Relaxed structures: P3121 BeF2(10-10) on R-3c InBO3(10-11)

2 cells of BeF2(10-10) on 2 of InBO3(10-11), with [1-210] along [1-210]; the film is strained by +4.9% and +4.7% in the plane and −2.1% along its normal. The learned potential PET-MAD placed the film on the substrate, for up to three pairs of terminations. DFT then relaxed up to 6 Å on each side of the interface, with the rest of the substrate held and the rest of the film rigid, and the same atoms of each slab alone.

The interface (18 B, 30 Be, 60 F, 18 In and 54 O atoms), relaxed in r2SCAN+rVV10:
180
Lattice="4.8395 0 0 0 10.667 0 0 0 51.2" pbc="T T F"
O 3.029 3.957 6.688
O 0.919 1.245 7.164
In 4.796 3.053 7.154
O 3.632 0.132 7.439
B 2.445 4.604 7.736
O 1.051 4.757 7.702
B 0.056 0.301 7.814
O 1.674 7.464 8.691
In 2.385 0.912 8.876
O 3.134 5.032 8.866
In 0.022 6.297 8.948
O 0.652 10.384 8.933
O 3.963 2.39 8.956
O 1.318 2.636 9.844
B 2.347 7.858 9.786
O 3.741 7.917 9.766
B 4.793 2.643 10.004
O 3.13 0.142 10.748
O 0.696 5.425 10.767
In 4.831 9.472 10.818
In 2.427 4.175 10.885
O 1.717 8.205 10.988
O 4.181 2.99 11.17
O 1.047 0.439 11.864
B 2.423 0.433 11.9
B 0.005 5.762 11.911
O 3.47 5.796 11.864
O 1.731 3.335 12.772
O 4.151 8.669 12.772
In 0 2.04 12.912
In 2.42 7.373 12.912
O 3.109 0.745 13.052
O 0.689 6.078 13.052
B 2.42 3.648 13.923
O 3.798 3.648 13.923
B 0 8.981 13.923
O 1.378 8.981 13.923
O 0.689 1.217 14.794
O 3.109 6.551 14.794
In 0 5.256 14.934
In 2.42 10.589 14.934
O 1.731 3.96 15.075
O 4.151 9.294 15.075
B 0 1.53 15.946
O 3.462 1.53 15.946
O 1.042 6.864 15.946
B 2.42 6.864 15.946
O 4.151 4.433 16.816
O 1.731 9.767 16.816
In 2.42 3.138 16.957
In 0 8.471 16.957
O 0.689 1.843 17.097
O 3.109 7.176 17.097
B 0 4.746 17.968
O 1.378 4.746 17.968
B 2.42 10.079 17.968
O 3.798 10.079 17.968
O 3.109 2.315 18.839
O 0.689 7.649 18.839
In 0 1.02 18.979
In 2.42 6.354 18.979
O 4.151 5.058 19.12
O 1.731 10.392 19.12
O 1.043 2.615 19.986
B 2.421 2.621 19.995
B 0.009 7.955 19.997
O 3.473 7.95 20.028
O 1.686 5.48 20.767
O 4.205 0.157 20.866
In 4.808 4.185 21.006
In 2.448 9.607 21.013
O 3.103 2.927 21.146
O 0.718 8.254 21.152
B 2.324 5.806 21.92
B 0.029 0.533 22.043
O 1.419 0.472 22.031
O 3.691 5.809 22.05
O 0.86 3.372 22.864
O 3.011 8.772 22.941
O 1.518 6.079 23.022
In 4.795 7.541 23.001
In 2.502 1.968 23.08
O 4.254 0.934 23.153
B 0.15 3.669 23.99
O 3.619 3.689 23.963
B 2.518 8.195 24.092
O 3.385 7.22 24.596
O 1.273 8.421 24.637
In 2.519 5.267 24.682
O 0.837 4.057 25.128
F 2.353 1.36 25.17
Be 1.004 8.497 26.308
F 3.966 2.81 26.53
Be 2.806 1.766 26.596
Be 0.498 3.508 26.627
F 2.863 5.612 26.639
F 4.815 7.404 26.727
F 2.358 8.093 27.004
F 0.519 9.824 27.037
F 1.562 2.522 27.188
Be 3.399 6.976 27.224
F 3.365 0.643 27.549
F 0.435 4.778 27.493
Be 4.487 10.435 28.233
F 3.612 6.44 28.657
Be 4.53 5.176 28.784
F 3.802 9.262 29.004
F 3.736 3.895 29.126
F 0.479 0.552 29.352
F 0.767 5.666 29.751
F 1.807 2.573 30.173
F 1.905 7.944 30.151
Be 3.284 8.647 30.345
Be 3.181 3.253 30.416
Be 0.733 1.523 30.602
Be 0.854 6.922 30.671
F 4.21 2.202 30.923
F 4.345 7.656 30.892
F 3.078 4.471 31.364
F 3.078 9.805 31.364
F 1.272 0.919 31.977
F 1.272 6.252 31.977
Be 2.171 5.074 32.468
Be 2.171 10.408 32.468
F 1.282 3.889 32.965
F 1.282 9.223 32.965
F 3.072 0.35 33.573
F 3.072 5.683 33.573
F 4.151 2.639 34.068
F 4.151 7.973 34.068
Be 0.727 3.275 34.274
Be 0.727 8.609 34.274
Be 3.154 1.543 34.576
Be 3.154 6.876 34.576
F 1.743 2.187 34.767
F 1.743 7.52 34.767
F 0.658 4.471 35.274
F 0.658 9.805 35.274
F 3.691 0.919 35.888
F 3.691 6.252 35.888
Be 4.59 5.074 36.378
Be 4.59 10.408 36.378
F 3.702 3.889 36.876
F 3.702 9.223 36.876
F 0.653 0.35 37.484
F 0.653 5.683 37.484
F 1.731 2.639 37.978
F 1.731 7.973 37.978
Be 3.147 3.275 38.184
Be 3.147 8.609 38.184
Be 0.734 1.543 38.487
Be 0.734 6.876 38.487
F 4.163 2.187 38.678
F 4.163 7.52 38.678
F 3.078 4.471 39.185
F 3.078 9.805 39.185
F 1.287 0.926 39.799
F 1.287 6.259 39.799
Be 2.164 5.069 40.287
Be 2.164 10.402 40.287
F 1.25 3.919 40.793
F 1.25 9.253 40.793
F 3.065 0.289 41.426
F 3.065 5.622 41.426
F 4.231 2.526 41.819
F 4.231 7.859 41.819
Be 0.762 3.213 42.084
Be 0.762 8.547 42.084
Be 3.194 1.526 42.391
Be 3.194 6.859 42.391
F 1.808 2.178 42.549
F 1.808 7.511 42.549
F 0.528 4.345 43.14
F 0.528 9.678 43.14
F 3.741 0.876 43.703
F 3.741 6.21 43.703
Be 4.099 4.748 43.87
Be 4.099 10.082 43.87
F 3.278 3.792 44.496
F 3.278 9.125 44.496

The strained slab of P3121 BeF2(10-10) alone (30 Be and 60 F atoms), relaxed in r2SCAN+rVV10:
90
Lattice="4.8395 0 0 0 10.667 0 0 0 32" pbc="T T F"
F 3.02 0.502 6.613
F 2.927 5.705 6.69
F 4.696 2.467 7.081
F 4.526 7.765 7.09
Be 3.403 1.573 7.479
Be 3.284 6.812 7.528
Be 0.954 3.295 7.612
Be 0.814 8.542 7.635
F 2.299 2.72 7.739
F 2.131 7.907 7.784
F 0.638 4.568 8.325
F 0.598 9.857 8.304
F 3.777 1.053 8.948
F 3.73 6.349 8.989
Be 4.562 10.509 9.442
Be 4.568 5.161 9.464
F 3.716 3.969 9.974
F 3.68 9.336 9.96
F 0.671 0.364 10.563
F 0.671 5.703 10.575
F 1.857 2.579 11.069
F 1.862 7.913 11.069
Be 3.222 3.302 11.281
Be 3.219 8.649 11.27
Be 0.801 1.544 11.574
Be 0.804 6.885 11.578
F 4.276 2.262 11.768
F 4.285 7.618 11.751
F 3.067 4.468 12.303
F 3.067 9.801 12.303
F 1.26 0.915 12.917
F 1.26 6.248 12.917
Be 2.159 5.071 13.407
Be 2.159 10.404 13.407
F 1.27 3.886 13.905
F 1.27 9.219 13.905
F 3.061 0.346 14.513
F 3.061 5.68 14.513
F 4.139 2.636 15.007
F 4.139 7.969 15.007
Be 0.716 3.272 15.213
Be 0.716 8.605 15.213
Be 3.142 1.539 15.516
Be 3.142 6.873 15.516
F 1.732 2.183 15.707
F 1.732 7.517 15.707
F 0.647 4.468 16.214
F 0.647 9.801 16.214
F 3.68 0.915 16.828
F 3.68 6.248 16.828
Be 4.579 5.071 17.318
Be 4.579 10.404 17.318
F 3.69 3.886 17.815
F 3.69 9.219 17.815
F 0.641 0.346 18.423
F 0.641 5.68 18.423
F 1.72 2.636 18.918
F 1.72 7.969 18.918
Be 3.135 3.272 19.124
Be 3.135 8.605 19.124
Be 0.723 1.539 19.427
Be 0.723 6.873 19.427
F 4.151 2.183 19.618
F 4.151 7.517 19.618
F 3.067 4.468 20.124
F 3.067 9.801 20.124
F 1.276 0.922 20.739
F 1.276 6.256 20.739
Be 2.153 5.065 21.227
Be 2.153 10.399 21.227
F 1.239 3.916 21.733
F 1.239 9.249 21.733
F 3.053 0.285 22.365
F 3.053 5.619 22.365
F 4.219 2.522 22.759
F 4.219 7.856 22.759
Be 0.75 3.21 23.023
Be 0.75 8.543 23.023
Be 3.183 1.522 23.331
Be 3.183 6.856 23.331
F 1.796 2.174 23.489
F 1.796 7.508 23.489
F 0.516 4.341 24.08
F 0.516 9.675 24.08
F 3.729 0.873 24.642
F 3.729 6.206 24.642
Be 4.088 4.745 24.809
Be 4.088 10.078 24.809
F 3.266 3.788 25.436
F 3.266 9.122 25.436

The interface (18 B, 30 Be, 60 F, 18 In and 54 O atoms), relaxed in r2SCAN+rVV10:
180
Lattice="4.8395 0 0 0 10.667 0 0 0 51.2" pbc="T T F"
O 3.029 3.957 6.521
O 0.919 1.245 6.996
In 4.796 3.053 6.987
O 3.632 0.132 7.272
O 1.051 4.757 7.535
B 0.056 0.301 7.647
B 2.445 4.604 7.568
O 1.674 7.464 8.523
In 2.385 0.912 8.708
O 3.134 5.032 8.699
O 3.963 2.39 8.788
In 0.022 6.297 8.78
O 0.652 10.384 8.765
B 2.347 7.858 9.618
O 3.741 7.917 9.598
O 1.318 2.636 9.676
B 4.793 2.643 9.836
O 3.13 0.142 10.581
O 0.696 5.425 10.599
In 2.427 4.175 10.717
In 4.831 9.472 10.651
O 1.717 8.205 10.82
O 4.181 2.99 11.002
O 1.047 0.439 11.697
B 2.423 0.433 11.732
B 0.005 5.762 11.743
O 3.47 5.796 11.697
O 1.731 3.335 12.604
O 4.151 8.669 12.604
In 0 2.04 12.745
In 2.42 7.373 12.745
O 3.109 0.745 12.885
O 0.689 6.078 12.885
B 2.42 3.648 13.756
O 3.798 3.648 13.756
B 0 8.981 13.756
O 1.378 8.981 13.756
O 0.689 1.217 14.627
O 3.109 6.551 14.627
In 0 5.256 14.767
In 2.42 10.589 14.767
O 1.731 3.96 14.907
O 4.151 9.294 14.907
B 0 1.53 15.778
O 3.462 1.53 15.778
O 1.042 6.864 15.778
B 2.42 6.864 15.778
O 4.151 4.433 16.649
O 1.731 9.767 16.649
In 2.42 3.138 16.789
In 0 8.471 16.789
O 0.689 1.843 16.93
O 3.109 7.176 16.93
B 0 4.746 17.8
O 1.378 4.746 17.8
B 2.42 10.079 17.8
O 3.798 10.079 17.8
O 3.109 2.315 18.671
O 0.689 7.649 18.671
In 0 1.02 18.812
In 2.42 6.354 18.812
O 4.151 5.058 18.952
O 1.731 10.392 18.952
O 1.04 2.6 19.821
B 2.418 2.619 19.825
B 0.006 7.967 19.821
O 3.473 7.968 19.853
O 1.72 5.472 20.611
O 4.166 0.189 20.72
In 4.822 4.184 20.811
In 2.435 9.622 20.872
O 3.086 2.939 20.979
O 0.733 8.268 20.967
B 2.395 5.765 21.76
O 3.765 5.796 21.828
O 1.348 0.456 21.946
B 4.794 0.543 21.924
O 0.733 3.381 22.701
O 3.097 8.704 22.738
In 0.052 7.459 22.782
In 2.419 2.038 22.894
O 1.626 6.019 22.88
O 4.136 0.942 23.019
B 0.04 3.748 23.815
O 3.508 3.758 23.829
B 2.644 8.113 23.886
O 3.564 7.191 24.43
O 1.377 8.262 24.407
In 2.511 5.34 24.689
F 1.879 1.899 25.032
O 0.695 4.163 24.963
Be 1.26 2.979 25.922
Be 1.306 8.007 26.028
F 1.905 6.558 26.227
F 2.137 9.177 26.649
F 2.349 3.921 26.699
F 0.307 2.352 26.963
F 0.104 7.753 27.037
F 3.79 0.238 27.578
F 3.818 5.574 27.761
Be 2.513 10.059 27.865
Be 0.075 1.213 28.02
Be 2.516 4.787 28.041
Be 0.08 6.607 28.132
F 1.378 0.399 28.22
F 1.347 5.719 28.443
F 2.702 3.719 29.123
F 2.739 9.083 29.059
F 4.519 1.927 29.351
F 4.562 7.307 29.456
Be 3.718 3.046 30.074
Be 3.698 8.429 30.08
F 4.674 4.163 30.588
F 4.651 9.547 30.588
F 2.87 2.399 31.198
F 2.87 7.733 31.198
F 1.791 0.11 31.692
F 1.791 5.444 31.692
Be 0.376 4.807 31.898
Be 0.376 10.141 31.898
Be 2.788 1.206 32.201
Be 2.788 6.54 32.201
F 4.199 0.562 32.392
F 4.199 5.896 32.392
F 0.444 3.612 32.899
F 0.444 8.945 32.899
F 2.251 1.831 33.512
F 2.251 7.164 33.512
Be 1.352 3.008 34.003
Be 1.352 8.342 34.003
F 2.24 4.193 34.5
F 2.24 9.527 34.5
F 0.45 2.399 35.108
F 0.45 7.733 35.108
F 4.211 0.11 35.603
F 4.211 5.444 35.603
Be 2.796 4.807 35.809
Be 2.796 10.141 35.809
Be 0.369 1.206 36.112
Be 0.369 6.54 36.112
F 1.779 0.562 36.303
F 1.779 5.896 36.303
F 2.864 3.612 36.809
F 2.864 8.945 36.809
F 4.67 1.831 37.423
F 4.67 7.164 37.423
Be 3.772 3.008 37.913
Be 3.772 8.342 37.913
F 4.66 4.193 38.411
F 4.66 9.527 38.411
F 2.87 2.399 39.019
F 2.87 7.733 39.019
F 1.791 0.11 39.513
F 1.791 5.444 39.513
Be 0.376 4.801 39.727
Be 0.376 10.134 39.727
Be 2.791 1.206 40.017
Be 2.791 6.539 40.017
F 4.199 0.555 40.23
F 4.199 5.888 40.23
F 0.48 3.624 40.743
F 0.48 8.957 40.743
F 2.262 1.84 41.328
F 2.262 7.174 41.328
Be 1.429 3.051 41.838
Be 1.429 8.385 41.838
F 2.278 4.225 42.329
F 2.278 9.558 42.329
F 0.53 2.443 42.977
F 0.53 7.777 42.977
F 3.796 0.529 43.539
F 3.796 5.862 43.539
Be 0.29 1.131 43.644
Be 0.29 6.464 43.644
Be 2.669 4.737 43.791
Be 2.669 10.071 43.791
F 1.404 0.338 44.201
F 1.404 5.672 44.201
F 3.033 3.665 44.669
F 3.033 8.999 44.669

The strained slab of P3121 BeF2(10-10) alone (30 Be and 60 F atoms), relaxed in r2SCAN+rVV10:
90
Lattice="4.8395 0 0 0 10.667 0 0 0 32" pbc="T T F"
F 2.718 1.71 6.714
F 2.721 7.044 6.717
Be 1.865 2.678 7.269
Be 1.866 8.011 7.27
F 2.202 4.147 7.418
F 2.201 9.481 7.418
F 0.587 2.283 7.989
F 0.588 7.615 7.988
F 4.16 0.093 8.575
F 4.161 5.425 8.576
Be 2.763 4.792 8.72
Be 2.762 10.126 8.72
Be 0.355 1.142 9.033
Be 0.356 6.475 9.034
F 1.733 0.464 9.302
F 1.734 5.797 9.303
F 2.891 3.547 9.687
F 2.891 8.882 9.686
F 4.697 1.838 10.329
F 4.697 7.171 10.329
Be 3.787 2.994 10.825
Be 3.787 8.328 10.825
F 4.667 4.181 11.322
F 4.667 9.515 11.322
F 2.874 2.397 11.932
F 2.874 7.73 11.932
F 1.796 0.107 12.427
F 1.796 5.441 12.427
Be 0.38 4.805 12.633
Be 0.38 10.138 12.633
Be 2.793 1.204 12.936
Be 2.793 6.537 12.936
F 4.204 0.56 13.127
F 4.204 5.893 13.127
F 0.449 3.609 13.634
F 0.449 8.943 13.634
F 2.255 1.828 14.247
F 2.255 7.162 14.247
Be 1.356 3.006 14.738
Be 1.356 8.339 14.738
F 2.245 4.191 15.235
F 2.245 9.524 15.235
F 0.454 2.397 15.843
F 0.454 7.73 15.843
F 4.215 0.107 16.338
F 4.215 5.441 16.338
Be 2.8 4.805 16.544
Be 2.8 10.138 16.544
Be 0.373 1.204 16.847
Be 0.373 6.537 16.847
F 1.784 0.56 17.038
F 1.784 5.893 17.038
F 2.868 3.609 17.544
F 2.868 8.943 17.544
F 4.675 1.828 18.158
F 4.675 7.162 18.158
Be 3.776 3.006 18.648
Be 3.776 8.339 18.648
F 4.665 4.191 19.146
F 4.665 9.524 19.146
F 2.874 2.397 19.754
F 2.874 7.73 19.754
F 1.796 0.107 20.248
F 1.796 5.441 20.248
Be 0.38 4.798 20.462
Be 0.38 10.132 20.462
Be 2.796 1.203 20.752
Be 2.796 6.537 20.752
F 4.203 0.552 20.965
F 4.203 5.886 20.965
F 0.484 3.621 21.478
F 0.484 8.955 21.478
F 2.267 1.838 22.063
F 2.267 7.171 22.063
Be 1.434 3.049 22.573
Be 1.434 8.382 22.573
F 2.283 4.222 23.064
F 2.283 9.555 23.064
F 0.535 2.441 23.712
F 0.535 7.774 23.712
F 3.8 0.526 24.274
F 3.8 5.859 24.274
Be 0.295 1.128 24.379
Be 0.295 6.462 24.379
Be 2.673 4.735 24.526
Be 2.673 10.068 24.526
F 1.408 0.336 24.936
F 1.408 5.669 24.936
F 3.037 3.663 25.404
F 3.037 8.996 25.404
